Relaxed structures: C2/c LaNbO4(22-1) on P-3m1 CaMg2As2(10-11)

2 cells of LaNbO4(22-1) on 3 of CaMg2As2(10-11), with [114] along [1-10-1]; the film is strained by +2.5% and −4.8% in the plane and +1.5% along its normal. The learned potential PET-MAD placed the film on the substrate, for up to three pairs of terminations. DFT then relaxed up to 6 Å on each side of the interface, with the rest of the substrate held and the rest of the film rigid, and the same atoms of each slab alone.

The interface (36 As, 18 Ca, 24 La, 36 Mg, 24 Nb and 96 O atoms), relaxed in r2SCAN+rVV10:
234
Lattice="-6.5032 -8.031 0 6.5032 -8.031 0 0 0 51.2" pbc="T T F"
Mg -2.169 -12.252 6.538
Mg 2.166 -12.252 6.538
Mg -0.001 -4.221 6.538
As -0.001 -10.919 6.97
As -2.169 -2.888 6.97
As 2.167 -2.888 6.97
Ca -2.168 -8.727 7.337
Ca 2.167 -8.727 7.337
Ca -0.001 -0.696 7.337
As -4.337 -6.639 7.516
As -0.002 -6.639 7.516
As 4.334 -6.639 7.516
Mg -0.001 -13.411 8.333
Mg -2.169 -5.38 8.333
Mg 2.167 -5.38 8.333
Mg -4.336 -10.521 9.589
Mg -0.001 -10.521 9.589
Mg 4.335 -10.521 9.589
As -2.169 -9.185 10.315
As 2.166 -9.185 10.315
As -0.002 -1.154 10.315
Ca -4.336 -7.014 10.598
Ca 0 -7.014 10.598
Ca 4.335 -7.014 10.598
As -0.001 -12.902 10.912
As -2.168 -4.87 10.912
As 2.167 -4.87 10.912
Mg -2.168 -11.585 11.598
Mg 2.168 -11.585 11.598
Mg 0 -3.554 11.598
Mg -2.168 -8.733 12.921
Mg 2.168 -8.733 12.921
Mg 0 -0.702 12.921
As -4.335 -7.425 13.645
As 0 -7.425 13.645
As 4.335 -7.425 13.645
Ca 0 -13.297 13.919
Ca -2.168 -5.266 13.919
Ca 2.168 -5.266 13.919
As -2.168 -11.138 14.193
As 2.168 -11.138 14.193
As 0 -3.107 14.193
Mg -4.335 -9.83 14.917
Mg 0 -9.83 14.917
Mg 4.335 -9.83 14.917
Mg -4.335 -6.978 16.24
Mg 0 -6.978 16.24
Mg 4.335 -6.978 16.24
As 0 -13.7 16.964
As -2.168 -5.669 16.964
As 2.168 -5.669 16.964
Ca -2.168 -11.542 17.238
Ca 2.168 -11.542 17.238
Ca 0 -3.511 17.238
As -4.335 -9.383 17.512
As 0 -9.383 17.512
As 4.335 -9.383 17.512
Mg -2.168 -8.074 18.236
Mg 2.168 -8.074 18.236
Mg 0 -0.043 18.236
Mg 0 -13.254 19.559
Mg -2.168 -5.223 19.559
Mg 2.168 -5.223 19.559
As 0.002 -3.942 20.141
As 2.157 -11.927 20.261
As -2.155 -11.968 20.362
Ca -4.309 -9.783 20.541
Ca 4.321 -9.751 20.461
Ca -0.012 -9.794 20.599
As -2.204 -7.611 20.823
As 0.024 -15.617 20.904
As 2.188 -7.59 20.861
Mg -0.018 -6.339 21.515
Mg -4.338 -6.23 21.639
Mg 4.364 -6.303 21.683
Mg -0.022 -3.341 22.582
Mg 2.178 -11.362 22.836
Mg -2.149 -11.447 22.987
As 4.391 -10.056 23.314
As -4.39 -10.252 23.509
As 0.003 -10.087 23.7
Ca -2.254 -8.082 23.803
Ca 2.203 -8.09 23.896
Ca 0.071 -0.212 24.001
As -0.133 -5.997 24.124
As -4.224 -5.656 24.33
As 4.313 -5.697 24.643
Mg -1.934 -4.172 24.641
Mg 1.803 -4.479 24.662
Mg 0.103 -12.375 24.861
O -3.157 -8.252 25.823
O 3.065 -8.566 25.896
O 0.145 -0.877 26.354
O -1.572 -3.412 26.506
O 1.033 -4.139 26.649
O 0.495 -12.106 26.857
O -1.869 -10.411 27.024
O 0.617 -8.617 27.057
Nb -0.01 -2.547 27.174
La -0.305 -14.748 27.442
Nb -0.087 -10.338 27.416
La -0.133 -6.388 27.367
La -3.617 -4.481 27.424
Nb -3.452 -8.488 27.531
La 3.23 -4.272 27.495
Nb 2.73 -8.48 27.608
O -4.474 -6.872 27.891
O -4.378 -10.17 28.007
O 2.161 -6.616 27.957
O 2.281 -10.36 28.129
O 4.522 -8.153 28.203
O -1.844 -7.902 28.259
O -1.461 -12.994 28.844
O -1.577 -4.939 28.768
O -0.325 -2.32 28.985
O -0.258 -10.269 29.256
O 0.146 -15.072 29.821
O 2.417 -12.956 29.794
O 0.171 -6.83 29.836
O 2.523 -4.803 29.872
O -3.881 -8.393 30.144
O 2.528 -8.37 30.086
Nb -4.644 -6.668 30.423
Nb 1.897 -6.584 30.407
La 4.933 -8.706 30.495
La -1.491 -8.599 30.547
La 1.647 -10.719 30.601
Nb -1.742 -4.705 30.596
La 1.638 -2.619 30.551
Nb -1.771 -12.726 30.668
O -2.468 -10.969 30.995
O 4.021 -11.011 30.983
O -2.362 -6.405 31.233
O 4.138 -6.449 31.221
O -0.041 -4.342 31.215
O -0.045 -12.443 31.258
O 0.358 -9.122 31.96
O 0.358 -1.091 31.96
O -4.875 -6.424 32.245
O 1.628 -6.424 32.245
O 2.046 -11.183 32.957
O -2.161 -9.097 32.963
O 4.343 -9.097 32.963
O 2.046 -3.152 32.957
O -2.029 -12.586 33.202
O -2.029 -4.555 33.202
La 0.344 -12.872 33.633
Nb -2.742 -10.84 33.553
Nb 3.761 -10.84 33.553
La 0.344 -4.841 33.633
La -2.982 -6.868 33.697
La 3.521 -6.868 33.697
Nb 0.106 -8.9 33.782
Nb 0.106 -0.87 33.782
O -0.61 -15.188 34.121
O -0.609 -7.157 34.121
O -0.484 -10.646 34.363
O -4.68 -8.562 34.372
O 1.823 -8.562 34.372
O -0.484 -2.615 34.363
O -4.268 -5.287 35.087
O 2.235 -5.287 35.087
O -2.998 -10.619 35.373
O 3.505 -10.619 35.373
O -0.284 -13.293 36.09
O -2.58 -7.348 36.085
O 3.923 -7.348 36.085
O -0.284 -5.262 36.09
O -0.152 -8.751 36.33
O -0.152 -0.72 36.33
Nb -0.865 -7.004 36.681
Nb 5.638 -7.004 36.681
La -1.105 -11.063 36.825
La -4.282 -9.036 36.761
La 2.221 -9.036 36.761
La -1.105 -3.033 36.825
Nb 1.983 -13.096 36.91
Nb 1.983 -5.065 36.91
O 1.268 -11.353 37.249
O 1.268 -3.322 37.249
O -5.11 -6.81 37.491
O 1.393 -6.81 37.491
O -2.803 -4.726 37.5
O 3.7 -4.726 37.5
O -2.391 -9.482 38.215
O 4.112 -9.482 38.215
O -1.121 -6.784 38.501
O 5.382 -6.784 38.501
O -0.72 -11.495 39.221
O -4.901 -9.491 39.24
O 1.602 -9.491 39.24
O -0.72 -3.464 39.221
O 1.699 -12.937 39.427
O 1.699 -4.906 39.427
Nb 0.989 -11.207 39.847
Nb 0.989 -3.176 39.847
La -2.417 -5.235 39.855
La 4.086 -5.234 39.855
Nb -2.657 -9.296 40.034
Nb 3.846 -9.296 40.034
La -5.714 -7.225 39.954
La 0.789 -7.225 39.954
O -3.334 -7.552 40.278
O 3.169 -7.552 40.278
O -3.253 -11.057 40.64
O 3.251 -11.057 40.64
O -0.937 -8.926 40.677
O 5.566 -8.926 40.677
O -0.475 -13.585 41.241
O -0.475 -5.554 41.241
O 0.771 -10.942 41.686
O 0.771 -2.911 41.686
O -5.323 -7.8 42.259
O 1.18 -7.8 42.259
O -3.145 -5.585 42.303
O 3.358 -5.585 42.303
O -2.867 -9.189 42.594
O 3.636 -9.189 42.594
La -0.57 -9.252 42.946
La -0.57 -1.221 42.946
La 2.701 -11.55 42.997
Nb -3.602 -7.412 43.018
Nb 2.901 -7.412 43.018
La 2.701 -3.519 42.997
Nb -0.709 -13.383 43.072
Nb -0.709 -5.352 43.072
O -1.52 -11.699 43.499
O -1.52 -3.668 43.499
O -1.389 -7.069 43.586
O 5.114 -7.069 43.586
O 0.933 -13.044 43.762
O 0.933 -5.013 43.762
O -4.025 -7.557 44.694
O 2.479 -7.557 44.694

The strained slab of C2/c LaNbO4(22-1) alone (24 La, 24 Nb and 96 O atoms), relaxed in r2SCAN+rVV10:
144
Lattice="-6.5032 -8.031 0 6.5032 -8.031 0 0 0 32" pbc="T T F"
O -3.254 -8.393 6.503
O 3.249 -8.391 6.503
O -1.674 -10.87 7.461
O -1.674 -2.84 7.46
O 0.649 -8.83 7.619
O 0.648 -0.8 7.619
O 0.769 -12.238 7.696
O 0.769 -4.208 7.697
Nb -0.026 -10.544 8.145
Nb -0.027 -2.514 8.146
Nb -3.648 -8.503 8.178
Nb 2.856 -8.502 8.179
La -3.427 -4.349 8.219
La 3.077 -4.348 8.219
La -0.156 -14.662 8.267
La -0.155 -6.63 8.267
O -4.353 -6.709 8.615
O 2.151 -6.709 8.617
O -4.131 -10.322 8.911
O 2.372 -10.322 8.911
O -1.922 -8.098 8.929
O 4.581 -8.099 8.93
O -1.493 -12.982 9.538
O -1.493 -4.951 9.538
O -0.276 -10.35 9.977
O -0.276 -2.32 9.978
O 0.2 -14.994 10.563
O 2.521 -12.892 10.589
O 0.2 -6.962 10.564
O 2.522 -4.861 10.589
O -3.909 -8.36 10.939
O 2.594 -8.36 10.939
Nb -4.579 -6.615 11.2
Nb 1.924 -6.615 11.2
La -1.528 -8.674 11.261
La 4.975 -8.674 11.261
Nb -1.727 -12.727 11.381
La 1.678 -10.679 11.358
Nb -1.727 -4.696 11.381
La 1.679 -2.648 11.358
O -2.441 -11 11.786
O 4.062 -11 11.786
O -0.01 -12.455 11.992
O -2.342 -6.418 11.98
O 4.162 -6.418 11.98
O -0.01 -4.424 11.992
O 0.376 -9.123 12.729
O 0.376 -1.092 12.729
O -4.858 -6.424 13.014
O 1.645 -6.424 13.014
O 2.063 -11.184 13.726
O -2.143 -9.098 13.732
O 4.36 -9.098 13.732
O 2.063 -3.153 13.726
O -2.012 -12.587 13.971
O -2.012 -4.556 13.971
Nb -2.725 -10.84 14.322
Nb 3.778 -10.84 14.322
La 0.361 -12.872 14.402
La 0.361 -4.841 14.402
La -2.965 -6.869 14.466
La 3.538 -6.869 14.466
Nb 0.124 -8.901 14.551
Nb 0.124 -0.87 14.551
O -0.592 -15.189 14.89
O -0.592 -7.158 14.89
O -0.466 -10.646 15.132
O -4.663 -8.562 15.141
O 1.84 -8.562 15.141
O -0.466 -2.615 15.132
O -4.25 -5.287 15.857
O 2.253 -5.287 15.857
O -2.981 -10.62 16.142
O 3.523 -10.62 16.142
O -0.266 -13.293 16.86
O -2.563 -7.349 16.854
O 3.94 -7.348 16.854
O -0.266 -5.262 16.86
O -0.135 -8.751 17.099
O -0.135 -0.72 17.099
Nb -0.848 -7.005 17.45
Nb 5.655 -7.005 17.45
La -4.265 -9.037 17.53
La 2.238 -9.037 17.53
La -1.088 -11.064 17.594
La -1.088 -3.033 17.594
Nb 2.001 -13.097 17.679
Nb 2.001 -5.066 17.679
O 1.285 -11.353 18.018
O 1.285 -3.322 18.018
O -5.092 -6.811 18.26
O 1.411 -6.811 18.26
O -2.785 -4.727 18.269
O 3.718 -4.727 18.269
O -2.373 -9.483 18.984
O 4.13 -9.483 18.984
O -1.104 -6.784 19.27
O 5.4 -6.784 19.27
O -0.703 -11.495 19.99
O -4.883 -9.492 20.009
O 1.62 -9.492 20.009
O -0.703 -3.464 19.99
O 1.716 -12.938 20.196
O 1.716 -4.907 20.196
Nb 1.007 -11.208 20.616
La -2.399 -5.235 20.624
La 4.104 -5.235 20.624
Nb 1.007 -3.177 20.616
La -5.696 -7.226 20.723
La 0.807 -7.226 20.723
Nb -2.639 -9.296 20.803
Nb 3.864 -9.296 20.803
O -3.317 -7.552 21.047
O 3.187 -7.552 21.047
O -3.235 -11.057 21.41
O 3.268 -11.057 21.41
O -0.92 -8.927 21.446
O 5.584 -8.927 21.446
O -0.458 -13.586 22.01
O -0.458 -5.555 22.01
O 0.788 -10.943 22.455
O 0.788 -2.912 22.455
O -5.305 -7.801 23.028
O 1.198 -7.801 23.028
O -3.127 -5.585 23.072
O 3.376 -5.585 23.072
O -2.85 -9.19 23.363
O 3.653 -9.19 23.363
La -0.552 -9.252 23.715
La -0.552 -1.221 23.715
Nb -0.691 -13.383 23.841
La 2.719 -11.55 23.766
Nb -3.584 -7.412 23.788
Nb 2.919 -7.412 23.788
Nb -0.692 -5.353 23.841
La 2.719 -3.519 23.766
O -1.503 -11.7 24.268
O -1.503 -3.669 24.268
O -1.371 -7.069 24.355
O 5.132 -7.069 24.355
O 0.951 -13.044 24.531
O 0.951 -5.013 24.531
O -4.007 -7.558 25.463
O 2.496 -7.558 25.463
